Relaxed point defects in Se2In3Te (P63cm)

Each is one defect in a periodic cell, named by the atoms that it adds and removes. Nearby atoms may have rearranged, and its site needn't be the most stable one. Unless it was free, the lattice is the bulk crystal's, which may come from another functional.

One In vacancy (In35Se24Te12, charge +1), relaxed in r2SCAN+rVV10:
71
Lattice="10.7163 6.187 0 0 12.3741 0 0 0 17.1625" pbc="T T T"
Se 8.359 6.144 0.056
Se 4.766 8.217 0.091
Se 8.353 10.273 0.087
Se 1.331 10.495 0.441
Se 1.371 1.867 0.522
Se 4.544 12.403 0.478
In 2.421 4.222 1.214
In 5.969 6.13 1.248
In 2.324 8.178 1.21
In 9.561 8.192 1.218
In 5.94 10.305 1.211
In 9.567 12.402 1.189
In 6.074 14.472 1.204
In 9.529 16.356 1.167
In 2.425 12.4 2.349
In 9.483 16.4 3.929
In 2.493 4.279 3.983
In 5.902 6.107 4.048
In 2.362 8.028 3.987
In 9.598 8.157 4.046
In 6.033 10.37 4.031
In 9.503 12.391 3.996
In 6.104 14.462 3.961
Se 0.386 12.245 4.372
Te 3.313 10.608 4.599
Te 3.455 14.165 4.746
Se 7.174 12.384 5.226
Te 0.063 4.102 5.402
Se 3.634 6.194 5.4
Te 7.161 8.228 5.43
Te 0.006 8.23 5.529
Te 7.189 16.499 5.588
Se 2.359 4.124 8.619
Se 2.362 8.275 8.631
Se 9.506 8.257 8.62
Se 5.911 10.324 8.613
Se 2.369 12.387 8.581
Se 9.508 12.381 8.62
Se 5.907 14.45 8.62
Se 5.929 6.21 8.65
Se 9.52 16.521 8.66
In 1.178 2.05 9.831
In 1.176 6.193 9.839
In 8.299 10.319 9.824
In 4.725 12.382 9.85
In 8.298 14.44 9.831
In 4.734 4.133 9.857
In 8.313 6.202 9.863
In 4.733 8.268 9.859
In 1.194 10.345 9.861
In 1.142 2.028 12.624
In 4.691 4.202 12.65
In 1.225 6.226 12.633
In 8.38 6.235 12.647
In 4.688 8.262 12.65
In 1.159 10.42 12.647
In 8.271 10.395 12.618
In 4.787 12.406 12.643
In 8.285 14.415 12.619
Se 3.547 6.228 13.892
Se 10.695 6.228 13.911
Se 7.123 12.403 13.885
Te 3.534 2.086 14.124
Te 7.125 4.159 14.079
Te 7.111 8.293 14.098
Te 10.688 10.331 14.083
Te 10.701 14.488 14.082
Te 3.551 10.36 14.151
Se 1.169 6.163 17.035
Se 8.362 14.349 16.992
Se 4.79 4.121 17.139

One In vacancy (In35Se24Te12, charge -1), relaxed in r2SCAN+rVV10:
71
Lattice="10.7163 6.187 0 0 12.3741 0 0 0 17.1625" pbc="T T T"
Se 4.748 4.073 0.077
Se 1.189 10.296 0.254
Se 4.497 12.343 0.396
Se 1.301 1.827 0.472
In 6.037 10.286 1.119
In 5.944 6.159 1.243
In 2.352 8.061 1.166
In 9.432 8.312 1.156
In 9.505 12.322 1.157
In 9.385 16.361 1.16
In 2.403 4.096 1.389
In 5.926 14.392 1.355
In 2.2 12.092 2.014
In 2.436 8.157 3.915
In 9.464 8.279 3.911
In 6.131 10.339 3.876
In 9.527 16.537 3.899
In 5.885 6.176 4.044
In 9.498 12.387 3.969
In 5.944 14.417 4.144
In 2.511 4.175 4.168
Se 0.393 12.42 4.226
Te 3.383 10.766 4.42
Se 7.192 12.348 5.247
Se 3.605 6.302 5.368
Te 0.041 8.297 5.407
Te 10.705 10.312 5.444
Te 7.236 4.186 5.521
Te 7.116 8.259 5.495
Te 3.552 14.395 5.497
Se 2.393 12.364 8.535
Se 2.385 4.155 8.566
Se 5.963 6.212 8.592
Se 2.393 8.295 8.568
Se 9.536 8.252 8.561
Se 5.931 10.334 8.552
Se 9.536 12.402 8.556
Se 5.976 14.455 8.572
Se 9.557 16.521 8.61
In 8.329 10.328 9.75
In 1.213 2.056 9.752
In 4.764 4.135 9.783
In 1.202 6.217 9.778
In 8.345 6.201 9.807
In 4.761 8.27 9.795
In 1.218 10.337 9.826
In 4.761 12.396 9.783
In 8.344 14.446 9.797
In 1.193 2.024 12.539
In 8.307 10.38 12.54
In 4.728 4.191 12.573
In 1.252 6.238 12.567
In 8.399 6.22 12.588
In 4.724 8.251 12.581
In 1.181 10.396 12.613
In 4.809 12.412 12.575
In 8.314 14.425 12.58
Se 0.01 0.044 13.837
Se 3.576 6.217 13.819
Se 7.149 12.392 13.8
Te 0.016 4.132 13.987
Te 7.139 4.156 14.041
Te 7.142 8.287 14.03
Te 3.569 2.088 14.068
Te 0 8.282 14.068
Te 3.589 10.356 14.083
Se 8.352 10.337 16.938
Se 1.174 6.008 17.1
Se 8.214 14.312 17.081
Se 8.305 6.157 17.153
Se 4.764 8.198 17.15

One In vacancy (In35Se24Te12, charge -3), loosely relaxed in r2SCAN+rVV10:
71
Lattice="10.7163 6.187 0 0 12.3741 0 0 0 17.1625" pbc="T T T"
Se 4.78 4.103 0.052
Se 8.331 6.151 0.056
Se 4.763 8.213 0.08
Se 4.72 12.356 0.107
Se 1.247 1.974 0.193
Se 1.232 10.331 0.23
In 2.343 4.095 1.223
In 9.563 8.28 1.205
In 5.973 10.359 1.209
In 9.523 12.341 1.164
In 5.982 14.343 1.204
In 9.543 16.405 1.214
In 5.961 6.159 1.282
In 2.33 8.207 1.263
In 2.4 12.342 2.519
In 2.472 4.139 4.005
In 2.446 8.13 4.042
In 9.527 8.092 3.979
In 5.938 10.288 3.996
In 9.46 12.303 3.964
In 5.964 14.362 3.997
In 9.527 16.51 3.988
In 5.88 6.124 4.083
Se 0.214 12.294 4.861
Te 3.447 10.421 5.198
Se 7.148 12.319 5.222
Te 3.501 14.275 5.237
Te 0.006 4.058 5.41
Se 3.578 6.138 5.368
Te 10.689 14.362 5.445
Te 7.135 8.21 5.499
Te 7.153 16.441 5.53
Se 2.379 4.153 8.585
Se 5.953 6.224 8.615
Se 2.385 8.304 8.567
Se 9.533 8.289 8.61
Se 5.945 10.361 8.606
Se 2.397 12.414 8.567
Se 9.521 12.405 8.593
Se 5.942 14.467 8.597
Se 9.546 16.54 8.605
In 1.208 2.081 9.81
In 4.748 4.152 9.814
In 1.199 6.232 9.799
In 8.344 6.219 9.816
In 4.747 8.293 9.807
In 1.216 10.361 9.814
In 8.327 10.351 9.825
In 4.751 12.414 9.836
In 8.329 14.469 9.808
In 1.172 2.065 12.606
In 4.711 4.201 12.606
In 8.392 6.234 12.601
In 1.21 6.257 12.598
In 4.703 8.282 12.6
In 1.186 10.413 12.615
In 8.308 10.415 12.616
In 4.801 12.436 12.639
In 8.325 14.431 12.602
Se 3.558 6.24 13.828
Se -0.001 0.052 13.859
Se 7.143 12.429 13.867
Te 3.552 2.117 14.127
Te 0.006 4.17 14.079
Te 7.133 4.173 14.056
Te 0.003 8.325 14.102
Te 7.124 8.291 14.058
Te 3.572 10.374 14.131
Se 1.186 6.155 17.119
Se 8.336 10.295 17.095
Se 8.338 14.381 17.089

One In vacancy (In35Se24Te12, charge -2, atomic moments summing to 0.6 μB), loosely relaxed in r2SCAN+rVV10:
71
Lattice="10.7163 6.187 0 0 12.3741 0 0 0 17.1625" pbc="T T T"
Se 4.777 4.102 0.052
Se 8.334 6.157 0.054
Se 4.77 8.21 0.072
Se 1.281 10.405 0.43
Se 4.586 12.351 0.408
Se 1.299 1.886 0.463
In 2.358 4.16 1.243
In 9.499 8.302 1.222
In 6.033 10.308 1.214
In 9.533 12.347 1.161
In 6.025 14.387 1.222
In 9.501 16.391 1.211
In 5.962 6.157 1.278
In 2.343 8.151 1.253
In 2.368 12.34 2.51
In 2.458 4.224 4.008
In 2.434 8.054 4.018
In 9.48 8.144 3.983
In 6.043 10.255 3.982
In 9.475 12.318 3.972
In 6.049 14.388 3.992
In 9.486 16.474 3.973
In 5.891 6.124 4.087
Se 0.264 12.299 4.632
Te 3.414 10.493 4.889
Te 3.473 14.224 4.978
Se 7.161 12.32 5.231
Te 0.009 4.066 5.426
Se 3.608 6.148 5.422
Te 10.707 14.383 5.452
Te 7.132 8.188 5.562
Te 7.154 16.457 5.577
Se 2.382 4.145 8.585
Se 5.945 6.222 8.623
Se 2.382 8.308 8.575
Se 9.529 8.282 8.606
Se 5.929 10.356 8.595
Se 2.394 12.409 8.551
Se 9.518 12.409 8.59
Se 5.927 14.466 8.6
Se 9.541 16.54 8.616
In 1.205 2.072 9.803
In 4.745 4.153 9.829
In 1.198 6.226 9.792
In 8.335 6.221 9.824
In 4.744 8.291 9.817
In 8.317 10.348 9.809
In 1.213 10.367 9.818
In 4.741 12.407 9.833
In 8.319 14.467 9.806
In 1.175 2.049 12.597
In 4.708 4.202 12.622
In 1.229 6.249 12.593
In 8.39 6.239 12.609
In 4.706 8.278 12.611
In 1.181 10.423 12.616
In 8.298 10.409 12.603
In 4.793 12.428 12.634
In 8.309 14.438 12.601
Se 3.557 6.24 13.847
Se 10.712 6.239 13.869
Se 7.137 12.424 13.858
Te 3.549 2.105 14.132
Te 0.005 4.158 14.055
Te 7.135 4.173 14.065
Te 0 8.319 14.079
Te 7.126 8.298 14.065
Te 3.565 10.37 14.136
Se 8.356 10.319 17.04
Se 8.344 14.365 17.045
Se 1.174 6.149 17.063

One Te vacancy (In36Se24Te11, charge +2), relaxed in r2SCAN+rVV10:
71
Lattice="10.7163 6.187 0 0 12.3741 0 0 0 17.1625" pbc="T T T"
Se 4.802 4.106 0.028
Se 8.332 6.136 0.022
Se 4.767 8.204 -0.001
Se 4.768 12.349 -0.001
Se 8.293 14.444 0.017
In 2.355 4.113 1.039
In 9.558 8.256 1.033
In 9.519 12.323 1.022
In 2.388 8.245 1.2
In 5.936 10.279 1.201
In 2.394 12.331 1.214
In 5.957 6.19 1.268
In 5.926 14.389 1.267
In 9.551 16.469 1.252
In 2.724 4.143 3.826
In 9.405 7.903 3.822
In 9.281 12.62 3.804
In 2.404 8.169 3.982
In 5.967 10.321 3.986
In 2.327 12.331 4
In 5.953 6.169 4.072
In 5.922 14.386 4.071
In 9.542 16.462 4.056
Se 3.559 6.143 5.273
Se 7.15 12.332 5.272
Se 10.705 18.544 5.271
Te 3.445 2.075 5.535
Te 0.007 8.092 5.508
Te 7.233 8.289 5.521
Te 3.567 10.266 5.475
Te 7.145 16.455 5.549
Se 2.37 4.151 8.575
Se 5.965 6.212 8.57
Se 2.381 8.271 8.569
Se 9.554 8.289 8.577
Se 5.964 10.334 8.58
Se 2.395 12.393 8.575
Se 9.534 12.372 8.569
Se 5.954 14.457 8.581
Se 9.541 16.519 8.58
In 1.208 2.076 9.805
In 4.759 4.149 9.794
In 1.191 6.208 9.804
In 8.353 6.216 9.788
In 4.763 8.265 9.788
In 1.201 10.33 9.807
In 8.339 10.326 9.814
In 4.771 12.389 9.809
In 8.344 14.441 9.784
In 1.174 2.046 12.587
In 4.742 4.233 12.588
In 1.257 6.239 12.588
In 8.406 6.233 12.581
In 4.722 8.245 12.576
In 1.169 10.417 12.595
In 8.299 10.409 12.596
In 4.835 12.419 12.597
In 8.302 14.427 12.575
Se 3.576 6.233 13.849
Se 0.004 0.046 13.853
Se 7.154 12.424 13.857
Te 3.584 2.113 14.046
Te 0.007 4.165 14.035
Te 7.135 8.284 14.038
Te 10.707 14.486 14.042
Te 7.156 4.169 14.05
Te 3.581 10.356 14.055
Se 1.224 2.007 17.084
Se 1.197 6.191 17.083
Se 8.295 10.278 17.066
Se 1.181 10.292 17.153

One Te vacancy (In36Se24Te11, charge -2), relaxed in r2SCAN+rVV10:
71
Lattice="10.7163 6.187 0 0 12.3741 0 0 0 17.1625" pbc="T T T"
Se 4.775 8.259 0.016
Se 1.202 10.323 0.018
Se 4.769 12.393 0.012
Se 8.37 6.288 0.139
In 5.989 14.495 1.145
In 2.358 8.193 1.167
In 6.012 10.336 1.212
In 2.374 12.424 1.242
In 9.533 16.53 1.247
In 2.419 4.14 1.253
In 5.951 6.206 1.269
In 9.596 8.411 1.336
In 9.526 12.45 1.307
In 2.306 7.983 3.944
In 6.002 14.372 3.923
In 5.943 10.298 4.005
In 2.307 12.288 4.039
In 9.594 16.552 4.043
In 2.029 3.781 4.065
In 5.832 6.159 4.065
In 10.022 8.914 4.095
In 9.385 11.8 4.126
Se 3.398 5.935 5.177
Se 10.682 6.316 5.189
Se 6.992 12.36 5.253
Te 7.307 8.254 5.352
Te 3.495 10.105 5.397
Te 10.601 14.202 5.353
Te 7.146 16.457 5.449
Te 3.669 14.292 5.471
Se 5.956 6.21 8.529
Se 2.364 4.132 8.563
Se 2.37 8.249 8.561
Se 9.552 8.3 8.563
Se 5.959 10.327 8.562
Se 2.386 12.379 8.567
Se 9.531 12.366 8.565
Se 5.967 14.454 8.569
Se 9.541 16.51 8.552
In 8.347 6.215 9.742
In 1.202 2.062 9.801
In 4.763 4.148 9.763
In 1.188 6.191 9.801
In 4.759 8.258 9.761
In 1.195 10.316 9.787
In 8.326 10.325 9.808
In 4.77 12.384 9.781
In 8.349 14.444 9.774
In 8.396 6.238 12.532
In 4.746 8.236 12.547
In 1.173 2.05 12.586
In 4.748 4.209 12.551
In 1.246 6.22 12.59
In 1.165 10.383 12.572
In 8.308 10.392 12.596
In 4.827 12.426 12.567
In 8.331 14.422 12.562
Se 3.589 6.222 13.81
Se 10.714 6.214 13.81
Se 7.15 12.421 13.827
Te 3.587 2.11 14.043
Te 7.165 4.173 14.006
Te 7.141 8.271 14.039
Te 3.587 10.348 14.024
Te 0.005 4.153 14.057
Te 0.004 8.285 14.06
Se 1.22 2.049 17.102
Se 4.81 4.176 17.103
Se 1.193 6.164 17.075
Se 8.326 10.362 17.092
Se 8.349 14.523 17.094

One Te vacancy (In36Se24Te11, charge -1, atomic moments summing to 0.6 μB), relaxed in r2SCAN+rVV10:
71
Lattice="10.7163 6.187 0 0 12.3741 0 0 0 17.1625" pbc="T T T"
Se 4.784 4.149 0.007
Se 4.77 8.241 0.007
Se 1.198 10.308 0.01
Se 8.355 14.472 0.02
Se 8.351 6.242 0.116
In 2.377 4.103 1.231
In 2.372 8.211 1.189
In 5.981 10.322 1.2
In 2.388 12.392 1.226
In 9.531 12.361 1.233
In 5.968 14.458 1.202
In 5.944 6.204 1.277
In 9.576 8.347 1.3
In 9.549 16.525 1.259
In 2.034 3.918 4.047
In 2.344 8.061 3.965
In 5.948 10.32 3.99
In 2.327 12.31 4.02
In 5.992 14.374 3.979
In 9.58 16.578 4.046
In 5.858 6.167 4.068
In 9.941 8.806 4.074
In 9.476 11.917 4.05
Se 3.416 5.994 5.189
Se 10.698 6.346 5.185
Se 7.093 12.34 5.227
Te 7.317 8.29 5.362
Te 3.523 10.171 5.427
Te 10.633 14.238 5.37
Te 3.597 14.366 5.462
Te 7.151 16.472 5.475
Se 5.956 6.209 8.536
Se 2.36 4.132 8.556
Se 2.371 8.252 8.561
Se 9.546 8.289 8.566
Se 5.958 10.324 8.566
Se 2.385 12.379 8.565
Se 9.532 12.359 8.556
Se 5.958 14.449 8.559
Se 9.539 16.509 8.552
In 1.199 2.061 9.795
In 4.758 4.143 9.759
In 1.188 6.19 9.793
In 8.344 6.207 9.754
In 4.756 8.257 9.766
In 1.194 10.318 9.786
In 8.328 10.321 9.806
In 4.767 12.381 9.782
In 8.344 14.435 9.76
In 8.397 6.23 12.546
In 8.32 14.416 12.549
In 1.171 2.045 12.58
In 4.745 4.21 12.55
In 1.25 6.22 12.582
In 4.739 8.233 12.552
In 1.167 10.39 12.572
In 8.306 10.39 12.593
In 4.827 12.418 12.568
Se 3.585 6.218 13.814
Se 10.715 6.214 13.817
Se 7.15 12.417 13.824
Te 3.586 2.106 14.033
Te 0.006 4.153 14.046
Te 7.16 4.157 14.01
Te 7.136 8.268 14.036
Te 3.585 10.345 14.027
Te 10.712 14.472 14.042
Se 1.209 2.029 17.11
Se 1.196 6.162 17.111
Se 8.317 10.323 17.092
Se 4.773 12.385 17.159

One Se vacancy (In36Se23Te12, charge +2), relaxed in r2SCAN+rVV10:
71
Lattice="10.7163 6.187 0 0 12.3741 0 0 0 17.1625" pbc="T T T"
Se 4.768 8.212 0.011
Se 4.81 12.325 -0.002
In 9.531 8.211 1.039
In 2.376 12.339 1.049
In 9.541 16.488 1.034
In 2.401 4.112 1.191
In 5.941 6.15 1.22
In 2.393 8.201 1.218
In 5.954 10.256 1.245
In 9.542 12.35 1.221
In 5.96 14.411 1.226
In 9.337 8.499 3.824
In 2.723 12.322 3.832
In 9.354 16.185 3.823
In 2.409 4.144 3.97
In 5.884 6.139 4.005
In 2.406 8.161 4.002
In 5.99 10.315 4.048
In 9.452 12.336 4.023
In 5.99 14.325 4.029
Se 3.56 6.145 5.26
Se 7.145 12.327 5.316
Te 0.013 4.049 5.494
Te 7.165 8.167 5.531
Te 3.541 10.273 5.526
Te 3.529 14.399 5.497
Te 10.712 14.43 5.504
Te 7.161 16.469 5.511
Se 2.384 4.145 8.57
Se 5.965 6.212 8.572
Se 2.383 8.284 8.578
Se 9.533 8.273 8.591
Se 5.96 10.337 8.58
Se 2.38 12.397 8.584
Se 9.533 12.398 8.567
Se 5.955 14.467 8.575
Se 9.538 16.537 8.599
In 1.196 2.082 9.807
In 4.762 4.15 9.799
In 1.195 6.206 9.791
In 8.338 6.215 9.82
In 4.768 8.269 9.794
In 1.197 10.337 9.824
In 8.339 10.341 9.805
In 4.769 12.397 9.799
In 8.338 14.454 9.788
In 1.163 2.059 12.588
In 4.729 4.237 12.584
In 1.262 6.241 12.578
In 8.397 6.244 12.601
In 4.73 8.245 12.578
In 1.166 10.42 12.604
In 8.304 10.423 12.592
In 4.835 12.427 12.587
In 8.3 14.427 12.572
Se 3.574 6.241 13.848
Se 0.003 0.053 13.858
Se 7.148 12.428 13.857
Te 3.578 2.113 14.04
Te 0.006 4.18 14.037
Te 7.144 4.166 14.035
Te 7.135 8.308 14.045
Te 3.587 10.361 14.045
Te 10.708 14.481 14.033
Se 1.208 2.046 17.101
Se 8.303 6.158 17.091
Se 1.215 10.253 17.091
Se 8.311 10.316 17.145
Se 8.325 14.379 17.142
Se 4.78 4.084 17.155
Se 1.192 6.158 17.155

One Se vacancy (In36Se23Te12, charge -2), relaxed in r2SCAN+rVV10:
71
Lattice="10.7163 6.187 0 0 12.3741 0 0 0 17.1625" pbc="T T T"
Se 4.772 4.149 -0.001
Se 1.197 6.217 0.016
Se 4.763 8.267 0.029
Se 8.375 14.534 0.088
In 5.985 10.382 1.129
In 2.352 4.086 1.152
In 5.996 6.211 1.239
In 9.512 12.401 1.216
In 5.961 14.456 1.221
In 2.368 8.308 1.256
In 9.484 8.349 1.306
In 2.415 12.414 1.281
In 9.589 16.629 1.339
In 2.328 3.997 3.933
In 6.031 10.354 3.911
In 5.864 6.119 4.033
In 9.5 12.333 4.012
In 5.962 14.368 4.015
In 9.475 7.675 4.109
In 2.414 8.099 4.053
In 1.993 11.961 4.076
In 9.996 17.148 4.09
Se 3.506 5.993 5.225
Se 7.154 12.351 5.233
Te 3.434 14.209 5.343
Te 10.628 10.097 5.355
Te 10.683 14.488 5.417
Te 7.295 16.478 5.371
Te 7.009 8.25 5.469
Te 3.713 10.145 5.477
Se 9.535 12.381 8.528
Se 5.951 14.456 8.524
Se 2.378 4.123 8.552
Se 5.965 6.193 8.554
Se 2.381 8.262 8.567
Se 9.527 8.256 8.576
Se 5.972 10.337 8.581
Se 2.375 12.379 8.573
Se 9.546 16.534 8.589
In 8.334 14.44 9.741
In 1.19 2.07 9.794
In 4.761 4.132 9.765
In 1.188 6.188 9.769
In 8.33 6.204 9.808
In 4.769 8.256 9.763
In 1.204 10.317 9.814
In 8.35 10.339 9.793
In 4.773 12.401 9.776
In 4.749 8.244 12.549
In 8.312 14.427 12.529
In 1.167 2.05 12.583
In 4.745 4.197 12.551
In 1.235 6.219 12.558
In 8.39 6.225 12.594
In 1.176 10.388 12.598
In 8.325 10.384 12.58
In 4.819 12.414 12.562
Se 0.006 0.031 13.837
Se 3.578 6.22 13.787
Se 7.155 12.417 13.793
Te 3.58 2.101 14.038
Te 7.146 4.142 14.032
Te 3.596 10.342 14.044
Te 10.701 14.462 14.037
Te 0.014 4.162 14.055
Te 7.138 8.288 14.053
Se 8.329 10.408 17.045
Se 1.16 2.051 17.099
Se 8.319 6.221 17.13
Se 1.219 10.316 17.122
Se 4.8 12.426 17.087

One Se vacancy (In36Se23Te12, charge -4), relaxed in r2SCAN+rVV10:
71
Lattice="10.7163 6.187 0 0 12.3741 0 0 0 17.1625" pbc="T T T"
Se 4.788 4.184 0
Se 1.223 6.244 0.038
Se 8.332 6.248 0.005
Se 4.782 8.285 0.035
Se 8.402 14.568 0.115
In 5.995 10.415 1.103
In 2.384 4.129 1.183
In 9.534 12.426 1.226
In 5.971 14.483 1.211
In 5.997 6.235 1.255
In 2.386 8.343 1.265
In 9.521 8.361 1.325
In 2.473 12.439 1.282
In 9.627 16.665 1.362
In 5.987 10.402 3.886
In 2.3 4.019 3.95
In 5.818 6.153 4.038
In 2.378 8.148 4.044
In 9.499 12.365 4.018
In 5.938 14.406 4.007
In 9.451 7.717 4.125
In 1.994 12 4.074
In 9.984 17.218 4.109
Se 3.447 6.04 5.21
Se 7.135 12.382 5.208
Te 6.979 8.298 5.436
Te 10.604 10.124 5.375
Te 3.428 14.239 5.359
Te 10.647 14.545 5.407
Te 7.259 16.511 5.352
Te 3.692 10.179 5.483
Se 5.492 6.134 8.084
Se 9.435 12.355 8.527
Se 5.879 14.392 8.505
Se 2.181 4.048 8.631
Se 9.405 8.189 8.646
Se 5.904 10.305 8.573
Se 2.117 8.39 8.687
Se 2.243 12.377 8.684
Se 9.37 16.58 8.665
In 4.654 4.154 9.599
In 4.624 8.135 9.569
In 8.264 14.441 9.735
In 1.077 6.194 9.763
In 8.285 10.282 9.793
In 4.694 12.355 9.78
In 7.728 6.233 9.923
In 0.978 1.998 9.958
In 0.914 10.458 10.019
In 5.05 8.03 12.323
In 4.958 4.205 12.375
In 1.306 6.192 12.533
In 9.089 6.171 12.492
In 8.367 14.41 12.523
In 8.375 10.333 12.582
In 4.91 12.35 12.552
In 1.213 1.928 12.751
In 1.296 10.442 12.788
Se 3.695 6.156 13.651
Se 7.234 12.388 13.798
Te 3.871 10.128 13.903
Te 3.764 14.504 13.941
Te 7.305 16.587 13.911
Te 7.339 8.138 13.953
Te 0.049 8.224 14.033
Te 0.074 4.165 14.057
Se 0.479 12.358 14.379
Se 4.829 12.458 17.047
Se 1.202 2.099 17.142
Se 1.256 10.346 17.133
Se 8.364 10.411 17.072

One Se vacancy (In36Se23Te12, charge -1, atomic moments summing to 0.6 μB), relaxed in r2SCAN+rVV10:
71
Lattice="10.7163 6.187 0 0 12.3741 0 0 0 17.1625" pbc="T T T"
Se 1.199 6.192 0
Se 4.772 8.253 0.007
Se 8.368 14.488 0.081
In 2.371 4.098 1.172
In 5.973 6.193 1.223
In 2.386 8.268 1.23
In 5.977 10.342 1.17
In 9.537 12.386 1.23
In 5.963 14.449 1.233
In 9.511 8.251 1.257
In 2.385 12.36 1.26
In 9.576 16.574 1.32
In 6.009 10.356 3.949
In 2.364 4.06 3.951
In 5.857 6.142 4.015
In 2.427 8.122 4.023
In 9.486 12.352 4.018
In 5.983 14.372 4.022
In 9.541 7.78 4.063
In 1.996 12.108 4.063
In 9.915 17.091 4.083
Se 3.524 6.054 5.251
Se 7.153 12.355 5.254
Te 7.073 8.232 5.449
Te 10.66 10.13 5.373
Te 3.455 14.268 5.371
Te 10.693 14.532 5.39
Te 7.294 16.516 5.377
Te 3.636 10.219 5.456
Se 9.534 12.381 8.528
Se 5.949 14.455 8.528
Se 2.378 4.126 8.556
Se 5.96 6.195 8.556
Se 9.528 8.249 8.57
Se 2.381 8.264 8.566
Se 5.963 10.331 8.567
Se 2.371 12.377 8.567
Se 9.541 16.528 8.59
In 8.33 14.435 9.746
In 1.19 2.067 9.789
In 4.759 4.132 9.768
In 1.189 6.19 9.768
In 8.326 6.199 9.806
In 4.766 8.255 9.767
In 1.2 10.317 9.813
In 8.344 10.329 9.775
In 4.768 12.395 9.77
In 8.306 14.422 12.535
In 1.162 2.045 12.577
In 4.737 4.204 12.554
In 1.242 6.223 12.555
In 8.393 6.224 12.592
In 4.74 8.243 12.552
In 1.167 10.393 12.598
In 8.317 10.391 12.564
In 4.82 12.416 12.56
Se 0.003 0.034 13.842
Se 3.574 6.223 13.798
Se 7.151 12.41 13.801
Te 3.575 2.1 14.033
Te 7.141 4.142 14.026
Te 0.007 4.163 14.035
Te 7.138 8.292 14.037
Te 3.591 10.347 14.035
Te 10.7 14.459 14.03
Se 1.181 2.035 17.14
Se 8.32 6.186 17.133
Se 1.21 10.291 17.129
Se 8.354 10.34 17.134
Se 4.778 12.399 17.149
Se 4.772 4.125 17.156

One interstitial In atom (In37Se24Te12, charge +1), relaxed in r2SCAN+rVV10:
73
Lattice="10.7163 6.187 0 0 12.3741 0 0 0 17.1625" pbc="T T T"
In 2.359 4.175 1.029
In 2.351 8.222 1.049
In 9.573 12.385 1.031
In 5.963 10.286 1.092
In 2.356 12.366 1.135
In 5.96 14.459 1.082
In 5.958 6.178 1.208
In 9.513 8.24 1.204
In 9.512 16.501 1.19
In 2.312 4.281 3.799
In 2.305 8.09 3.823
In 9.611 12.37 3.805
In 5.978 14.446 3.841
In 5.99 10.26 3.851
In 2.256 12.35 3.902
In 5.871 6.156 3.997
In 9.528 8.181 3.99
In 9.525 16.527 3.978
Se 7.207 12.361 4.954
Te 3.497 2.149 5.232
Se 3.513 6.179 5.18
Se 10.701 18.539 5.237
Te 3.518 10.21 5.274
Te 10.705 10.319 5.402
Te 10.697 14.404 5.412
Te 7.108 8.243 5.462
Te 7.119 16.451 5.458
In 5.011 12.382 6.884
Se 2.398 4.12 8.565
Se 5.956 6.19 8.594
Se 2.397 8.246 8.57
Se 9.553 8.262 8.587
Se 9.542 12.363 8.571
Se 9.558 16.486 8.602
Se 2.478 12.362 8.765
Se 5.955 14.425 8.841
Se 5.948 10.328 8.875
In 1.2 2.096 9.834
In 1.211 6.178 9.797
In 8.354 6.183 9.796
In 4.713 4.204 9.882
In 4.712 8.162 9.885
In 1.202 10.256 9.856
In 8.437 10.314 9.885
In 8.439 14.413 9.871
In 4.766 12.382 10.21
In 1.17 2.034 12.615
In 1.256 6.201 12.592
In 8.405 6.214 12.573
In 1.177 10.376 12.629
In 8.322 14.389 12.64
In 4.71 4.213 12.658
In 4.705 8.206 12.657
In 8.331 10.391 12.657
In 4.86 12.423 12.949
Se 0.001 0.018 13.847
Se 3.548 6.208 13.911
Te 7.158 4.153 14.037
Te 7.145 8.26 14.049
Se 7.245 12.388 14.002
Te 0.029 4.146 14.08
Te 0.014 8.261 14.064
Te 3.519 2.153 14.175
Te 3.547 10.29 14.161
Se 1.196 6.194 16.92
Se 1.155 2.049 17.113
Se 4.775 4.158 17.069
Se 8.326 6.183 17.14
Se 4.774 8.204 17.098
Se 1.147 10.32 17.087
Se 8.353 10.285 17.085
Se 4.753 12.364 17.107
Se 8.344 14.459 17.068

One interstitial In atom (In37Se24Te12, charge +3), relaxed in r2SCAN+rVV10:
73
Lattice="10.7163 6.187 0 0 12.3741 0 0 0 17.1625" pbc="T T T"
Se 1.156 6.188 0.009
In 5.956 10.27 1.035
In 5.966 14.461 1.002
In 2.382 4.101 1.126
In 2.389 8.275 1.119
In 2.341 12.352 1.059
In 5.958 6.171 1.207
In 9.502 8.215 1.204
In 9.471 12.352 1.19
In 9.512 16.48 1.195
In 5.984 10.222 3.796
In 2.191 12.327 3.82
In 5.999 14.486 3.762
In 2.305 4.264 3.923
In 2.32 8.078 3.922
In 5.874 6.16 3.998
In 9.519 8.159 3.99
In 9.514 12.317 4.007
In 9.523 16.512 3.984
Se 7.003 12.366 5.038
Te 3.562 14.38 5.214
Se 10.7 18.525 5.245
Se 3.537 6.169 5.251
Te 3.567 10.323 5.293
Te 7.098 8.256 5.464
Te 10.699 10.249 5.491
Te 10.692 14.409 5.47
Te 7.106 16.438 5.456
In 4.943 12.387 6.991
Se 2.389 4.132 8.505
Se 2.401 8.255 8.524
Se 9.558 12.364 8.518
Se 5.969 6.199 8.551
Se 9.54 8.259 8.562
Se 9.562 16.5 8.583
Se 5.922 10.469 8.827
Se 2.601 12.393 8.782
Se 5.927 14.325 8.772
In 1.194 2.13 9.795
In 4.705 4.195 9.793
In 1.217 6.186 9.759
In 8.351 6.186 9.798
In 4.722 8.202 9.798
In 1.224 10.263 9.811
In 8.459 10.336 9.846
In 8.458 14.397 9.818
In 4.795 12.416 10.361
In 1.264 6.216 12.544
In 1.166 2.045 12.591
In 4.749 4.185 12.593
In 8.406 6.219 12.576
In 4.765 8.255 12.588
In 1.194 10.422 12.598
In 8.334 10.396 12.641
In 8.313 14.397 12.611
In 4.887 12.448 13.096
Se 0.011 0.037 13.834
Se 3.592 6.226 13.78
Te 7.157 4.146 14.025
Te 0.03 8.284 13.996
Te 7.156 8.276 14.047
Se 7.307 12.397 14.025
Te 0.043 4.176 14.051
Te 3.549 10.265 14.143
Te 3.497 2.211 14.17
Se 1.147 2.062 17.11
Se 4.739 4.167 17.073
Se 8.324 6.157 17.14
Se 4.755 8.182 17.086
Se 1.143 10.281 17.075
Se 8.363 10.282 17.1
Se 4.748 12.358 17.07
Se 8.378 14.412 17.084
